Relaxed structures from a DFT study of Cu on Hf's site in HfZrO4 (Pc)

They can include metastable forms and reference structures, such as a clean host or a free molecule. Learned potentials proposed many of the starting structures, and made any amorphous part.

A periodic cell (CuHf23O96Zr24, charge -1, net moment 2 μB), relaxed in HSE06:
144
Lattice="-5.2703 -10.0914 5.0721 -5.2277 5.0457 -10.1443 5.2845 -5.0457 -10.1443" pbc="T T T"
Zr -0.098 -1.243 -17.683
O -1.497 -5.009 -16.601
O -1.364 0.145 -16.451
O -0.644 -2.238 -15.857
Hf -2.408 -6.2 -15.231
Hf -2.387 -1.227 -15.194
Cu 0.344 -3.712 -14.969
O -3.79 -5.223 -13.952
O -1.14 -4.792 -14.023
O -3.797 -0.183 -13.965
O -1.17 0.199 -13.934
O -4.511 -7.908 -13.401
O -1.886 -7.184 -13.399
O -4.516 -2.866 -13.416
O 0.734 -2.864 -13.291
O -1.911 -2.133 -13.35
Zr -2.741 -8.891 -12.67
Zr -5.371 -6.224 -12.67
Zr -0.124 -6.169 -12.736
Zr -2.737 -3.861 -12.701
Zr 2.53 -3.877 -12.668
Zr -2.762 1.178 -12.687
Zr -0.142 -1.143 -12.65
O -4 -10.269 -11.391
O -1.388 -9.906 -11.396
O -3.999 -5.224 -11.406
O 1.262 -5.242 -11.414
O 3.881 -4.865 -11.384
O -1.365 -4.847 -11.434
O -4.009 -0.19 -11.422
O -1.389 0.196 -11.392
O -3.322 -7.897 -10.859
O -5.949 -7.246 -10.869
O -0.69 -7.224 -10.881
O -3.31 -2.862 -10.856
O 1.942 -2.86 -10.859
O -5.949 -2.197 -10.895
O -3.322 2.193 -10.883
O -0.682 -2.171 -10.832
Hf -2.414 -6.212 -10.156
Hf 0.215 -3.869 -10.151
Hf -5.052 1.163 -10.157
Hf -2.439 -11.271 -10.129
Hf -5.055 -8.92 -10.135
Hf 0.19 -8.903 -10.144
Hf 2.841 -6.234 -10.124
Hf -5.048 -3.857 -10.129
Hf -2.429 -1.177 -10.132
O -3.817 -10.274 -8.862
O -1.189 -9.909 -8.872
O -3.802 -5.229 -8.877
O 1.458 -5.223 -8.884
O -6.425 -4.882 -8.876
O -1.173 -4.864 -8.896
O -3.812 -0.165 -8.903
O -6.432 0.18 -8.918
O -1.18 0.173 -8.864
O 4.096 -4.889 -8.847
O -7.159 -2.213 -8.385
O -4.53 2.176 -8.357
O -1.92 -12.264 -8.323
O -4.544 -7.918 -8.329
O 0.703 -7.912 -8.344
O -7.169 -7.225 -8.333
O -1.918 -7.219 -8.344
O 3.35 -7.231 -8.309
O -4.537 -2.866 -8.327
O 0.73 -2.875 -8.332
O -1.909 -2.175 -8.324
Zr -0.146 -11.278 -7.6
Zr -2.77 -8.901 -7.595
Zr 2.486 -8.935 -7.602
Zr -5.399 -6.23 -7.596
Zr -0.137 -6.227 -7.613
Zr -8.017 -3.853 -7.594
Zr -2.778 -3.856 -7.602
Zr 2.504 -3.883 -7.593
Zr -0.134 -1.188 -7.598
Zr -5.397 -1.143 -7.562
Zr -2.814 1.152 -7.555
O -3.942 -0.278 -6.38
O -4.034 -10.267 -6.314
O 1.169 -10.264 -6.326
O -1.423 -9.912 -6.323
O -9.287 -5.236 -6.318
O -4.027 -5.239 -6.332
O 1.233 -5.236 -6.344
O -6.661 -4.877 -6.324
O -1.393 -4.865 -6.348
O -1.363 0.201 -6.321
O -0.713 -12.291 -5.785
O -3.341 -7.897 -5.789
O 1.917 -7.917 -5.787
O -5.963 -7.234 -5.774
O -0.715 -7.236 -5.808
O -8.597 -2.851 -5.8
O -3.311 -2.895 -5.764
O 1.93 -2.865 -5.791
O -5.963 -2.221 -5.789
O -0.707 -2.186 -5.795
O -3.367 2.168 -5.736
Hf -2.441 -11.274 -5.058
Hf 0.171 -8.912 -5.069
Hf -2.446 -6.211 -5.076
Hf -5.066 -3.873 -5.062
Hf 0.188 -3.876 -5.086
Hf -2.465 -1.154 -5.093
Hf 0.191 -13.973 -5.05
Hf -5.077 -8.913 -5.047
Hf -7.707 -6.232 -5.048
O -3.814 -10.27 -3.793
O -1.19 -9.918 -3.797
O -9.062 -5.217 -3.786
O -3.822 -5.229 -3.798
O -6.446 -4.86 -3.792
O -1.198 -4.86 -3.822
O -3.832 -0.119 -3.827
O -1.192 0.18 -3.797
O -1.915 -12.279 -3.257
O -4.551 -7.916 -3.252
O -1.919 -7.229 -3.283
O 0.696 -2.872 -3.272
O -4.549 -2.846 -3.267
O -7.189 -7.229 -3.233
O -1.944 -2.152 -3.247
Zr -2.776 -8.906 -2.523
Zr -5.422 -6.233 -2.519
Zr -0.155 -6.225 -2.548
Zr -2.789 -3.849 -2.533
Zr -0.154 -1.187 -2.527
O -4.024 -10.285 -1.252
O -1.405 -9.91 -1.254
O -4.049 -5.223 -1.26
O -1.41 -4.866 -1.286
O -3.36 -7.897 -0.733
O -5.993 -7.234 -0.703
O -3.338 -2.87 -0.701
O -0.722 -2.197 -0.726
Hf -2.452 -11.267 0.007
Hf -5.08 -8.921 0.006
Hf -2.449 -6.219 0
O -3.83 -10.27 1.274
O -3.842 -5.241 1.267
O -4.575 -7.92 1.814

A periodic cell (CuHf23O96Zr24, charge -2, net moment 1 μB), relaxed in HSE06:
144
Lattice="-5.2703 -10.0914 5.0721 -5.2277 5.0457 -10.1443 5.2845 -5.0457 -10.1443" pbc="T T T"
Zr -0.117 -1.242 -17.681
O -1.493 -5.013 -16.61
O -1.368 0.189 -16.464
O -0.689 -2.197 -15.913
Hf -2.407 -6.196 -15.229
Hf -2.382 -1.208 -15.209
Cu 0.277 -3.693 -15.042
O -3.809 -5.232 -13.957
O -1.188 -4.799 -14.02
O -3.806 -0.181 -13.966
O -1.179 0.203 -13.949
O -4.519 -7.908 -13.398
O -1.885 -7.194 -13.404
O -4.519 -2.87 -13.414
O -1.914 -2.132 -13.356
O 0.753 -2.855 -13.058
Zr -0.119 -6.142 -12.76
Zr -2.742 -8.891 -12.672
Zr -5.367 -6.221 -12.666
Zr -2.73 -3.868 -12.718
Zr 2.491 -3.867 -12.667
Zr -2.757 1.173 -12.693
Zr -0.135 -1.171 -12.634
O -4.008 -10.262 -11.399
O -1.392 -9.911 -11.4
O 1.265 -5.259 -11.405
O -3.987 -5.22 -11.408
O 3.89 -4.859 -11.392
O -1.355 -4.838 -11.436
O -4.008 -0.186 -11.431
O -1.389 0.204 -11.387
O -3.319 -7.894 -10.857
O -0.689 -7.222 -10.881
O -3.302 -2.858 -10.854
O -5.941 -2.19 -10.891
O -3.318 2.196 -10.888
O -5.932 -7.225 -10.847
O -0.674 -2.144 -10.77
O 2.007 -2.914 -10.725
Hf -2.404 -6.209 -10.16
Hf 0.224 -3.86 -10.156
Hf -5.051 1.17 -10.165
Hf -2.447 -11.291 -10.143
Hf -5.058 -8.922 -10.136
Hf 0.188 -8.899 -10.148
Hf 2.838 -6.223 -10.137
Hf -5.038 -3.854 -10.131
Hf -2.431 -1.17 -10.125
O -3.818 -10.283 -8.869
O -1.188 -9.904 -8.875
O -3.799 -5.23 -8.877
O 1.447 -5.235 -8.879
O -6.42 -4.878 -8.876
O -1.173 -4.859 -8.898
O 4.086 -4.88 -8.857
O -3.821 -0.151 -8.92
O -6.433 0.186 -8.924
O -1.182 0.179 -8.86
O -7.157 -2.213 -8.389
O -4.532 2.185 -8.369
O -1.913 -12.266 -8.332
O -4.543 -7.927 -8.321
O 0.696 -7.918 -8.339
O -7.167 -7.219 -8.328
O -1.918 -7.218 -8.342
O 3.338 -7.228 -8.328
O -4.536 -2.869 -8.323
O 0.71 -2.887 -8.297
O -1.923 -2.164 -8.305
Zr -0.148 -11.275 -7.606
Zr -2.768 -8.912 -7.602
Zr 2.488 -8.929 -7.604
Zr -5.396 -6.232 -7.598
Zr -0.136 -6.223 -7.617
Zr -8.013 -3.852 -7.594
Zr -2.775 -3.853 -7.595
Zr 2.494 -3.874 -7.607
Zr -0.142 -1.183 -7.594
Zr -5.39 -1.139 -7.566
Zr -2.82 1.158 -7.548
O -1.388 -4.867 -6.351
O -3.88 -0.352 -6.43
O -4.015 -10.278 -6.307
O 1.175 -10.263 -6.332
O -1.414 -9.908 -6.327
O -9.283 -5.236 -6.324
O -4.024 -5.244 -6.333
O 1.238 -5.235 -6.344
O -6.656 -4.876 -6.326
O -1.347 0.217 -6.317
O -0.695 -12.276 -5.777
O -3.336 -7.902 -5.788
O 1.912 -7.916 -5.785
O -5.955 -7.234 -5.775
O -0.714 -7.231 -5.804
O -8.591 -2.855 -5.8
O 1.936 -2.863 -5.781
O -5.954 -2.217 -5.787
O -0.703 -2.179 -5.787
O -3.369 2.18 -5.775
O -3.295 -2.921 -5.737
Hf 0.191 -13.975 -5.057
Hf -5.075 -8.92 -5.051
Hf 0.172 -8.913 -5.075
Hf -7.703 -6.231 -5.05
Hf -2.445 -6.212 -5.078
Hf -5.062 -3.87 -5.058
Hf 0.191 -3.87 -5.085
Hf -2.468 -1.144 -5.086
Hf -2.432 -11.275 -5.046
O -3.819 -10.274 -3.788
O -1.195 -9.91 -3.796
O -9.056 -5.207 -3.798
O -3.823 -5.235 -3.797
O -6.442 -4.861 -3.794
O -1.199 -4.86 -3.827
O -3.833 -0.14 -3.823
O -1.19 0.177 -3.803
O -4.548 -7.919 -3.253
O -1.92 -7.226 -3.28
O -4.555 -2.851 -3.258
O 0.7 -2.869 -3.273
O -1.915 -12.255 -3.219
O -7.181 -7.227 -3.242
O -1.935 -2.161 -3.237
Zr -0.151 -6.223 -2.554
Zr -2.776 -8.907 -2.523
Zr -5.421 -6.234 -2.521
Zr -2.794 -3.846 -2.534
Zr -0.158 -1.181 -2.531
O -4.016 -10.284 -1.251
O -1.396 -9.9 -1.253
O -4.049 -5.223 -1.26
O -1.408 -4.866 -1.292
O -3.353 -7.896 -0.734
O -5.977 -7.227 -0.701
O -3.334 -2.875 -0.697
O -0.722 -2.19 -0.728
Hf -2.445 -11.265 0.007
Hf -5.079 -8.922 0.006
Hf -2.446 -6.215 -0.002
O -3.825 -10.266 1.271
O -3.84 -5.241 1.265
O -4.571 -7.919 1.817

A periodic cell (CuHf23O96Zr24, charge -3), relaxed in HSE06:
144
Lattice="-5.2703 -10.0914 5.0721 -5.2277 5.0457 -10.1443 5.2845 -5.0457 -10.1443" pbc="T T T"
Zr -0.134 -1.224 -17.717
O -1.509 -5.025 -16.598
O -1.378 0.263 -16.475
O -0.785 -2.128 -16.054
Hf -2.403 -6.194 -15.203
Hf -2.393 -1.182 -15.231
Cu 0.287 -3.264 -14.866
O -3.848 -5.249 -13.957
O -3.816 -0.176 -13.962
O -1.184 0.193 -13.961
O -1.278 -4.881 -13.926
O -4.533 -7.913 -13.393
O -1.879 -7.254 -13.408
O -4.525 -2.881 -13.407
O -1.931 -2.133 -13.359
O 0.702 -2.939 -12.941
Zr -2.747 -8.904 -12.671
Zr -5.37 -6.216 -12.666
Zr -0.12 -6.145 -12.748
Zr -2.727 -3.891 -12.719
Zr 2.482 -3.904 -12.665
Zr -2.756 1.172 -12.699
Zr -0.152 -1.188 -12.634
O -4.025 -10.25 -11.404
O -1.384 -9.907 -11.404
O 1.256 -5.267 -11.363
O -3.983 -5.222 -11.404
O 3.889 -4.863 -11.405
O -1.355 -4.834 -11.396
O -4.003 -0.187 -11.433
O -1.385 0.196 -11.401
O -0.691 -7.225 -10.86
O -5.932 -2.185 -10.883
O -3.315 2.193 -10.905
O -3.318 -7.894 -10.848
O -5.922 -7.202 -10.833
O -3.301 -2.861 -10.835
O -0.68 -2.132 -10.752
O 2.017 -2.927 -10.692
Hf -2.438 -11.28 -10.15
Hf 0.217 -3.857 -10.153
Hf -5.053 1.172 -10.166
Hf -5.065 -8.918 -10.146
Hf 0.198 -8.903 -10.146
Hf -2.404 -6.211 -10.147
Hf 2.827 -6.22 -10.145
Hf -5.033 -3.847 -10.123
Hf -2.44 -1.167 -10.121
O -3.827 -10.298 -8.866
O -1.184 -9.898 -8.867
O -3.8 -5.228 -8.87
O 1.439 -5.237 -8.863
O -6.419 -4.875 -8.873
O -1.175 -4.858 -8.878
O 4.073 -4.867 -8.876
O -3.836 -0.153 -8.923
O -6.431 0.193 -8.912
O -1.184 0.175 -8.87
O 3.326 -7.233 -8.374
O -7.154 -2.212 -8.383
O -4.521 2.209 -8.408
O -1.937 -12.279 -8.337
O -4.544 -7.931 -8.319
O 0.695 -7.916 -8.336
O -7.163 -7.221 -8.335
O -1.924 -7.218 -8.327
O -4.542 -2.868 -8.305
O 0.696 -2.882 -8.287
O -1.932 -2.159 -8.297
Zr -0.155 -11.276 -7.604
Zr -2.776 -8.92 -7.604
Zr 2.497 -8.92 -7.587
Zr -5.394 -6.231 -7.602
Zr -0.138 -6.224 -7.614
Zr 2.482 -3.86 -7.616
Zr -8.011 -3.847 -7.591
Zr -2.779 -3.846 -7.583
Zr -0.15 -1.174 -7.591
Zr -5.384 -1.121 -7.536
Zr -2.822 1.172 -7.55
O -3.85 -0.362 -6.43
O -4.021 -10.288 -6.309
O 1.162 -10.26 -6.332
O -1.424 -9.912 -6.326
O -9.284 -5.236 -6.33
O -4.026 -5.249 -6.327
O 1.236 -5.231 -6.336
O -6.656 -4.88 -6.326
O -1.389 -4.866 -6.342
O -1.329 0.234 -6.32
O -3.267 2.263 -5.899
O -0.698 -12.273 -5.776
O -3.335 -7.912 -5.784
O 1.893 -7.911 -5.779
O -5.951 -7.244 -5.795
O -0.718 -7.232 -5.8
O -8.592 -2.856 -5.797
O 1.928 -2.852 -5.779
O -5.951 -2.218 -5.773
O -0.706 -2.176 -5.791
O -3.293 -2.929 -5.719
Hf 0.196 -13.971 -5.064
Hf -5.078 -8.925 -5.054
Hf 0.164 -8.917 -5.073
Hf -7.696 -6.239 -5.053
Hf -2.445 -6.217 -5.077
Hf 0.183 -3.861 -5.081
Hf -2.474 -1.134 -5.078
Hf -2.441 -11.277 -5.045
Hf -5.063 -3.872 -5.045
O -3.827 -10.278 -3.79
O -1.212 -9.905 -3.796
O -3.82 -5.251 -3.794
O -9.049 -5.198 -3.814
O -6.437 -4.881 -3.797
O -1.196 -4.872 -3.825
O -1.177 0.171 -3.811
O -3.767 -0.269 -3.717
O -4.541 -7.927 -3.254
O -7.144 -7.241 -3.283
O -1.919 -7.229 -3.276
O 0.714 -2.866 -3.28
O -1.921 -12.238 -3.208
O -4.563 -2.886 -3.237
O -1.896 -2.201 -3.244
Zr -0.147 -6.229 -2.553
Zr -2.774 -8.911 -2.525
Zr -5.411 -6.239 -2.521
Zr -2.793 -3.85 -2.537
Zr -0.155 -1.185 -2.536
O -4.009 -10.283 -1.255
O -1.389 -9.891 -1.252
O -4.036 -5.229 -1.254
O -1.403 -4.867 -1.286
O -3.334 -7.901 -0.727
O -5.927 -7.2 -0.683
O -3.337 -2.876 -0.706
O -0.722 -2.186 -0.736
Hf -2.442 -11.26 0.005
Hf -5.074 -8.916 0.004
Hf -2.44 -6.212 0.007
O -3.817 -10.26 1.27
O -3.834 -5.235 1.273
O -4.574 -7.918 1.826

A periodic cell (CuHf23O96Zr24, charge -1, net moment 2 μB), relaxed in DD-r2SCAN (20.5% exact exchange):
144
Lattice="-5.2573 -10.0683 5.0593 -5.2122 5.0342 -10.1186 5.2723 -5.0342 -10.1186" pbc="T T T"
Zr -0.092 -1.236 -17.639
O -1.476 -4.985 -16.552
O -1.347 0.148 -16.409
O -0.635 -2.234 -15.8
Hf -2.396 -6.179 -15.192
Hf -2.377 -1.22 -15.156
Cu 0.341 -3.705 -14.927
O -1.137 -4.768 -13.992
O -3.783 -5.215 -13.919
O -3.791 -0.189 -13.932
O -1.169 0.207 -13.902
O -4.503 -7.898 -13.356
O -1.886 -7.152 -13.354
O -4.51 -2.869 -13.37
O 0.725 -2.865 -13.256
O -1.911 -2.115 -13.305
Zr -0.118 -6.151 -12.705
Zr -2.725 -3.85 -12.669
Zr -2.75 1.175 -12.654
Zr -2.729 -8.87 -12.637
Zr -5.353 -6.206 -12.638
Zr 2.526 -3.867 -12.638
Zr -0.135 -1.139 -12.619
O -3.978 -10.249 -11.361
O -1.374 -9.879 -11.366
O -3.977 -5.214 -11.376
O 1.27 -5.232 -11.386
O -1.35 -4.83 -11.404
O 3.882 -4.847 -11.355
O -3.987 -0.191 -11.391
O -1.374 0.202 -11.362
O -5.927 -2.185 -10.854
O -3.307 -7.881 -10.817
O -5.927 -7.224 -10.829
O -0.682 -7.202 -10.841
O -3.295 -2.857 -10.815
O 1.943 -2.856 -10.819
O -0.673 -2.16 -10.792
O -3.307 2.186 -10.842
Hf -2.432 -11.245 -10.103
Hf -5.038 -8.9 -10.109
Hf 0.192 -8.883 -10.117
Hf -2.405 -6.193 -10.13
Hf 2.836 -6.215 -10.1
Hf 0.216 -3.86 -10.125
Hf -5.032 -3.849 -10.103
Hf -2.42 -1.169 -10.106
Hf -5.036 1.16 -10.131
O -1.19 -9.878 -8.852
O -3.797 -5.223 -8.857
O 1.449 -5.217 -8.864
O -6.413 -4.861 -8.855
O -1.175 -4.843 -8.876
O -3.808 -0.171 -8.881
O -6.421 0.191 -8.896
O -3.811 -10.256 -8.842
O 4.08 -4.867 -8.828
O -1.183 0.183 -8.843
O -7.144 -2.194 -8.352
O -1.92 -12.223 -8.29
O -4.537 -7.909 -8.297
O 0.696 -7.904 -8.311
O -7.154 -7.196 -8.301
O -1.917 -7.19 -8.312
O 3.336 -7.199 -8.276
O -4.529 -2.869 -8.295
O 0.723 -2.878 -8.299
O -1.909 -2.157 -8.293
O -4.523 2.162 -8.326
Zr -0.141 -11.248 -7.581
Zr -2.758 -8.88 -7.576
Zr 2.485 -8.912 -7.582
Zr -5.381 -6.213 -7.576
Zr -0.133 -6.209 -7.593
Zr 2.501 -3.873 -7.574
Zr -7.992 -3.844 -7.574
Zr -2.766 -3.847 -7.583
Zr -0.131 -1.181 -7.579
Zr -5.379 -1.137 -7.544
Zr -2.804 1.15 -7.533
O -3.925 -0.279 -6.361
O -4.012 -10.246 -6.298
O 1.178 -10.243 -6.309
O -1.407 -9.884 -6.306
O -9.252 -5.225 -6.3
O -4.005 -5.228 -6.315
O 1.242 -5.227 -6.326
O -6.632 -4.86 -6.307
O -1.378 -4.849 -6.33
O -1.351 0.205 -6.304
O -0.705 -12.256 -5.756
O -3.327 -7.881 -5.761
O 1.916 -7.9 -5.758
O -0.708 -7.213 -5.779
O 1.931 -2.861 -5.762
O -8.569 -2.845 -5.772
O -5.942 -2.209 -5.761
O -0.7 -2.176 -5.766
O -5.942 -7.211 -5.745
O -3.296 -2.891 -5.735
O -3.358 2.156 -5.701
Hf 0.173 -8.893 -5.056
Hf -2.438 -6.193 -5.063
Hf 0.189 -3.868 -5.073
Hf -2.457 -1.148 -5.077
Hf 0.192 -13.94 -5.037
Hf -2.433 -11.244 -5.046
Hf -5.063 -8.893 -5.035
Hf -7.685 -6.213 -5.035
Hf -5.052 -3.865 -5.05
O -3.811 -10.252 -3.786
O -1.193 -9.886 -3.79
O -9.045 -5.212 -3.777
O -3.819 -5.223 -3.79
O -6.436 -4.839 -3.784
O -1.201 -4.838 -3.814
O -3.829 -0.118 -3.824
O -1.193 0.188 -3.79
O -1.921 -7.199 -3.263
O 0.687 -2.875 -3.253
O -1.916 -12.238 -3.238
O -4.545 -7.908 -3.232
O -7.178 -7.199 -3.212
O -4.543 -2.848 -3.249
O -1.946 -2.133 -3.225
Zr -2.766 -8.885 -2.517
Zr -5.405 -6.216 -2.512
Zr -0.152 -6.208 -2.542
Zr -2.779 -3.84 -2.526
Zr -0.15 -1.181 -2.52
O -4.028 -5.213 -1.256
O -1.396 -4.849 -1.281
O -4.004 -10.263 -1.248
O -1.391 -9.882 -1.25
O -3.346 -7.881 -0.718
O -5.973 -7.214 -0.688
O -3.324 -2.865 -0.685
O -0.715 -2.185 -0.71
Hf -2.445 -11.237 0.008
Hf -5.065 -8.901 0.006
Hf -2.442 -6.2 0
O -3.826 -10.252 1.269
O -3.838 -5.234 1.262
O -4.569 -7.911 1.82

A periodic cell (CuHf23O96Zr24, charge -2, net moment 1 μB), relaxed in DD-r2SCAN (20.5% exact exchange):
144
Lattice="-5.2573 -10.0683 5.0593 -5.2122 5.0342 -10.1186 5.2723 -5.0342 -10.1186" pbc="T T T"
Zr -0.112 -1.236 -17.638
O -1.475 -4.992 -16.562
O -1.353 0.194 -16.424
O -0.682 -2.189 -15.861
Hf -2.397 -6.177 -15.191
Hf -2.373 -1.202 -15.173
Cu 0.273 -3.693 -15.004
O -1.187 -4.78 -13.988
O -3.804 -5.227 -13.924
O -3.802 -0.189 -13.934
O -1.181 0.209 -13.918
O -4.513 -7.901 -13.353
O -1.887 -7.165 -13.359
O -4.514 -2.875 -13.369
O -1.916 -2.116 -13.313
O 0.737 -2.866 -13.015
Zr -0.115 -6.127 -12.729
Zr -2.72 -3.859 -12.687
Zr -2.747 1.169 -12.662
Zr -2.732 -8.872 -12.64
Zr -5.35 -6.204 -12.635
Zr 2.488 -3.861 -12.637
Zr -0.131 -1.169 -12.605
O -3.987 -10.242 -11.369
O -1.379 -9.885 -11.371
O 1.272 -5.252 -11.378
O -3.967 -5.211 -11.379
O -1.342 -4.823 -11.406
O 3.889 -4.844 -11.365
O -3.987 -0.189 -11.401
O -1.375 0.207 -11.36
O -5.921 -2.181 -10.85
O -3.305 -7.88 -10.816
O -5.911 -7.203 -10.806
O -0.682 -7.201 -10.84
O -3.288 -2.855 -10.813
O -3.305 2.187 -10.849
O 2.006 -2.912 -10.687
O -0.667 -2.133 -10.729
Hf -2.441 -11.265 -10.118
Hf -5.044 -8.904 -10.111
Hf 0.188 -8.882 -10.122
Hf -2.398 -6.192 -10.134
Hf 2.831 -6.206 -10.113
Hf 0.223 -3.853 -10.133
Hf -5.024 -3.847 -10.106
Hf -2.425 -1.163 -10.1
Hf -5.037 1.165 -10.14
O -1.192 -9.875 -8.855
O -3.796 -5.226 -8.858
O 1.435 -5.23 -8.861
O -6.41 -4.858 -8.856
O -1.178 -4.839 -8.878
O -3.819 -0.16 -8.899
O -6.425 0.196 -8.904
O -3.815 -10.269 -8.849
O 4.068 -4.861 -8.839
O -1.187 0.188 -8.841
O -7.144 -2.195 -8.357
O -1.917 -12.227 -8.299
O -4.538 -7.92 -8.289
O 0.688 -7.911 -8.307
O -7.155 -7.192 -8.297
O -1.92 -7.19 -8.31
O 3.322 -7.198 -8.296
O -4.531 -2.874 -8.291
O 0.7 -2.891 -8.266
O -1.925 -2.147 -8.274
O -4.527 2.17 -8.34
Zr -0.145 -11.247 -7.587
Zr -2.759 -8.894 -7.584
Zr 2.485 -8.908 -7.584
Zr -5.379 -6.216 -7.58
Zr -0.134 -6.207 -7.599
Zr 2.489 -3.866 -7.591
Zr -7.99 -3.844 -7.575
Zr -2.765 -3.846 -7.577
Zr -0.141 -1.178 -7.576
Zr -5.375 -1.134 -7.549
Zr -2.812 1.155 -7.528
O -3.866 -0.353 -6.411
O -3.996 -10.26 -6.291
O 1.182 -10.243 -6.315
O -1.401 -9.882 -6.311
O -9.249 -5.227 -6.307
O -4.005 -5.235 -6.317
O 1.245 -5.227 -6.328
O -6.629 -4.862 -6.309
O -1.375 -4.852 -6.334
O -1.336 0.219 -6.302
O -3.324 -7.889 -5.76
O 1.909 -7.901 -5.757
O -0.708 -7.21 -5.775
O -8.564 -2.851 -5.772
O 1.935 -2.861 -5.753
O -5.936 -2.207 -5.76
O -0.697 -2.17 -5.76
O -0.689 -12.243 -5.749
O -5.936 -7.213 -5.746
O -3.282 -2.917 -5.709
O -3.36 2.169 -5.745
Hf 0.172 -8.895 -5.062
Hf -2.439 -6.196 -5.065
Hf 0.19 -3.864 -5.074
Hf -2.461 -1.14 -5.071
Hf 0.191 -13.944 -5.044
Hf -2.427 -11.247 -5.034
Hf -5.063 -8.902 -5.039
Hf -7.684 -6.215 -5.037
Hf -5.049 -3.864 -5.047
O -3.817 -10.258 -3.782
O -1.2 -9.88 -3.79
O -9.042 -5.204 -3.789
O -3.821 -5.231 -3.79
O -6.434 -4.843 -3.788
O -1.205 -4.84 -3.819
O -3.829 -0.143 -3.82
O -1.193 0.184 -3.797
O -1.923 -7.198 -3.261
O 0.69 -2.874 -3.255
O -1.918 -12.214 -3.2
O -4.544 -7.912 -3.235
O -7.171 -7.199 -3.223
O -4.551 -2.855 -3.24
O -1.938 -2.144 -3.217
Zr -2.768 -8.888 -2.518
Zr -5.406 -6.218 -2.516
Zr -0.15 -6.207 -2.548
Zr -2.785 -3.839 -2.529
Zr -0.155 -1.176 -2.525
O -4.029 -5.215 -1.257
O -1.396 -4.851 -1.288
O -3.998 -10.264 -1.249
O -1.385 -9.873 -1.249
O -3.341 -7.882 -0.719
O -5.958 -7.208 -0.686
O -3.322 -2.873 -0.682
O -0.717 -2.18 -0.714
Hf -2.44 -11.237 0.006
Hf -5.066 -8.903 0.006
Hf -2.442 -6.197 -0.003
O -3.823 -10.25 1.266
O -3.839 -5.236 1.26
O -4.567 -7.912 1.823
